Relaxed structures from a DFT study of the reaction CH3* + H* → CH4(g) (recombinative desorption) at two neighbouring rebonded atoms at a step's foot (Si-CH3 and Si-H) on otherwise H-covered Si(001)-2×1 with rebonded SB steps

They can include metastable forms and reference structures, such as a clean host or a free molecule. Learned potentials proposed many of the starting structures, and made any amorphous part.

A slab (CH94Si204), relaxed in r2SCAN+rVV10 with the first 128 atoms held:
299
Lattice="15.3748 0 0 0 30.7495 0 0 0 25" pbc="T T F"
H 1.922 0.789 6
H 5.766 0.789 6
H 9.609 0.789 6
H 13.453 0.789 6
H 1.922 3.055 6
H 5.766 3.055 6
H 9.609 3.055 6
H 13.453 3.055 6
H 1.922 4.633 6
H 5.766 4.633 6
H 9.609 4.633 6
H 13.453 4.633 6
H 1.922 6.899 6
H 5.766 6.899 6
H 9.609 6.899 6
H 13.453 6.899 6
H 1.922 8.476 6
H 5.766 8.476 6
H 9.609 8.476 6
H 13.453 8.476 6
H 1.922 10.742 6
H 5.766 10.742 6
H 9.609 10.742 6
H 13.453 10.742 6
H 1.922 12.32 6
H 5.766 12.32 6
H 9.609 12.32 6
H 13.453 12.32 6
H 1.922 14.586 6
H 5.766 14.586 6
H 9.609 14.586 6
H 13.453 14.586 6
H 1.922 16.164 6
H 5.766 16.164 6
H 9.609 16.164 6
H 13.453 16.164 6
H 1.922 18.43 6
H 5.766 18.43 6
H 9.609 18.43 6
H 13.453 18.43 6
H 1.922 20.007 6
H 5.766 20.007 6
H 9.609 20.007 6
H 13.453 20.007 6
H 1.922 22.273 6
H 5.766 22.273 6
H 9.609 22.273 6
H 13.453 22.273 6
H 1.922 23.851 6
H 5.766 23.851 6
H 9.609 23.851 6
H 13.453 23.851 6
H 1.922 26.117 6
H 5.766 26.117 6
H 9.609 26.117 6
H 13.453 26.117 6
H 1.922 27.695 6
H 5.766 27.695 6
H 9.609 27.695 6
H 13.453 27.695 6
H 1.922 29.961 6
H 5.766 29.961 6
H 9.609 29.961 6
H 13.453 29.961 6
Si 1.922 1.922 6.968
Si 5.766 1.922 6.968
Si 9.609 1.922 6.968
Si 13.453 1.922 6.968
Si 1.922 5.766 6.968
Si 5.766 5.766 6.968
Si 9.609 5.766 6.968
Si 13.453 5.766 6.968
Si 1.922 9.609 6.968
Si 5.766 9.609 6.968
Si 9.609 9.609 6.968
Si 13.453 9.609 6.968
Si 1.922 13.453 6.968
Si 5.766 13.453 6.968
Si 9.609 13.453 6.968
Si 13.453 13.453 6.968
Si 1.922 17.297 6.968
Si 5.766 17.297 6.968
Si 9.609 17.297 6.968
Si 13.453 17.297 6.968
Si 1.922 21.14 6.968
Si 5.766 21.14 6.968
Si 9.609 21.14 6.968
Si 13.453 21.14 6.968
Si 1.922 24.984 6.968
Si 5.766 24.984 6.968
Si 9.609 24.984 6.968
Si 13.453 24.984 6.968
Si 1.922 28.828 6.968
Si 5.766 28.828 6.968
Si 9.609 28.828 6.968
Si 13.453 28.828 6.968
Si 0 1.922 8.327
Si 3.844 1.922 8.327
Si 7.687 1.922 8.327
Si 11.531 1.922 8.327
Si 0 5.766 8.327
Si 3.844 5.766 8.327
Si 7.687 5.766 8.327
Si 11.531 5.766 8.327
Si 0 9.609 8.327
Si 3.844 9.609 8.327
Si 7.687 9.609 8.327
Si 11.531 9.609 8.327
Si 0 13.453 8.327
Si 3.844 13.453 8.327
Si 7.687 13.453 8.327
Si 11.531 13.453 8.327
Si 0 17.297 8.327
Si 3.844 17.297 8.327
Si 7.687 17.297 8.327
Si 11.531 17.297 8.327
Si 0 21.14 8.327
Si 3.844 21.14 8.327
Si 7.687 21.14 8.327
Si 11.531 21.14 8.327
Si 0 24.984 8.327
Si 3.844 24.984 8.327
Si 7.687 24.984 8.327
Si 11.531 24.984 8.327
Si 0 28.828 8.327
Si 3.844 28.828 8.327
Si 7.687 28.828 8.327
Si 11.531 28.828 8.327
Si 0 3.844 9.63
Si 3.843 3.844 9.63
Si 7.687 3.843 9.63
Si 11.531 3.843 9.63
Si 3.862 11.527 9.614
Si 7.67 11.525 9.621
Si 11.549 11.524 9.621
Si 15.356 11.527 9.614
Si 3.863 26.911 9.616
Si 7.668 26.911 9.616
Si 11.551 26.911 9.616
Si 15.355 26.911 9.616
Si 3.867 15.381 9.668
Si 7.661 15.381 9.668
Si 11.557 15.381 9.668
Si 15.351 15.381 9.667
Si 3.876 19.218 9.711
Si 7.654 19.219 9.711
Si 11.564 19.219 9.711
Si 15.342 19.218 9.711
Si 3.868 23.056 9.669
Si 7.662 23.057 9.669
Si 11.556 23.057 9.669
Si 15.35 23.056 9.669
Si 0 7.717 9.793
Si 3.844 7.717 9.793
Si 7.685 7.718 9.794
Si 11.534 7.718 9.794
Si 3.846 30.719 9.794
Si 7.685 30.719 9.794
Si 11.533 30.719 9.794
Si 15.373 30.719 9.794
Si 1.922 3.843 10.944
Si 5.765 3.843 10.944
Si 9.609 3.842 10.944
Si 13.453 3.843 10.944
Si 1.922 11.498 10.867
Si 9.609 11.492 10.887
Si 1.922 26.94 10.869
Si 9.609 26.94 10.869
Si 5.766 11.58 10.957
Si 13.453 11.58 10.958
Si 1.922 15.381 10.953
Si 9.609 15.386 10.95
Si 1.922 19.218 11.006
Si 9.609 19.22 11.005
Si 1.922 23.056 10.953
Si 9.609 23.057 10.952
Si 5.766 26.857 10.958
Si 13.453 26.857 10.958
Si 5.764 15.431 11.071
Si 13.455 15.431 11.071
Si 5.765 23.009 11.073
Si 13.453 23.009 11.073
Si 1.922 7.757 11.234
Si 5.764 7.774 11.241
Si 9.609 7.752 11.233
Si 13.454 7.774 11.241
Si 5.765 19.219 11.174
Si 13.453 19.219 11.174
Si 1.922 30.679 11.234
Si 5.765 30.659 11.245
Si 9.609 30.679 11.234
Si 13.453 30.659 11.245
Si 1.922 13.393 12.16
Si 9.609 13.401 12.16
Si 1.922 25.043 12.161
Si 9.609 25.043 12.161
Si 5.758 13.473 12.335
Si 13.461 13.473 12.335
Si 1.922 17.269 12.304
Si 9.609 17.272 12.305
Si 1.922 21.168 12.304
Si 9.609 21.169 12.304
Si 5.766 24.967 12.338
Si 13.453 24.967 12.338
Si 1.922 2.009 12.428
Si 5.765 2.003 12.426
Si 9.609 2.009 12.429
Si 13.453 2.003 12.426
Si 1.922 5.677 12.429
Si 5.765 5.683 12.426
Si 9.609 5.674 12.428
Si 13.453 5.683 12.426
Si 1.922 9.849 12.522
Si 9.61 9.826 12.544
Si 1.922 28.588 12.525
Si 9.609 28.588 12.525
Si 5.76 9.871 12.553
Si 13.459 9.871 12.553
Si 5.765 17.273 12.556
Si 13.453 17.273 12.556
Si 5.765 21.165 12.556
Si 13.453 21.165 12.556
Si 5.765 28.557 12.559
Si 13.453 28.557 12.559
Si -0.001 2.638 13.641
Si 3.845 2.638 13.642
Si 7.686 2.637 13.641
Si 11.533 2.637 13.641
Si -0.001 5.049 13.642
Si 3.845 5.049 13.642
Si 7.686 5.048 13.642
Si 11.533 5.048 13.642
Si 0.065 13.132 13.569
Si 3.779 13.132 13.568
Si 7.745 13.153 13.558
Si 11.473 13.153 13.557
Si 0.062 25.303 13.567
Si 3.781 25.303 13.567
Si 7.75 25.304 13.567
Si 11.469 25.304 13.567
Si 0.025 10.633 13.735
Si 3.819 10.633 13.734
Si 7.702 10.654 13.692
Si 11.517 10.653 13.693
Si 0.024 27.802 13.736
Si 3.82 27.802 13.736
Si 7.711 27.802 13.736
Si 11.507 27.802 13.736
Si 0.116 17.181 13.804
Si 3.728 17.181 13.804
Si 7.803 17.184 13.804
Si 11.416 17.184 13.804
Si 0.116 21.256 13.804
Si 3.728 21.256 13.804
Si 7.803 21.258 13.803
Si 11.416 21.258 13.803
Si 0.712 15.067 14.901
Si 3.132 15.067 14.901
Si 8.398 15.074 14.904
Si 10.82 15.074 14.904
Si 0.712 23.37 14.9
Si 3.132 23.37 14.9
Si 8.399 23.371 14.901
Si 10.82 23.371 14.901
H -0.001 2.111 15.039
H 3.844 2.112 15.039
H 7.686 2.111 15.039
H 11.532 2.111 15.039
H -0.001 5.575 15.039
H 3.845 5.575 15.039
H 7.687 5.574 15.039
H 11.532 5.574 15.039
Si 0.715 19.219 14.981
Si 3.129 19.219 14.981
Si 8.402 19.222 14.981
Si 10.817 19.222 14.981
H 0.04 10.14 15.144
H 3.805 10.14 15.143
H 0.039 28.293 15.146
H 3.804 28.293 15.146
H 7.727 28.293 15.146
H 11.492 28.294 15.146
H 0.228 15.067 16.314
H 3.617 15.067 16.314
H 7.909 15.071 16.316
H 11.308 15.068 16.316
H 0.227 23.369 16.314
H 3.616 23.369 16.314
H 7.915 23.37 16.314
H 11.304 23.37 16.314
H 10.15 12.242 16.436
H 0.222 19.219 16.391
H 3.623 19.219 16.391
H 7.909 19.221 16.391
H 11.31 19.221 16.391
H 8.406 12.218 16.783
C 9.394 11.997 17.181
H 9.459 10.937 17.42
H 9.566 12.588 18.079
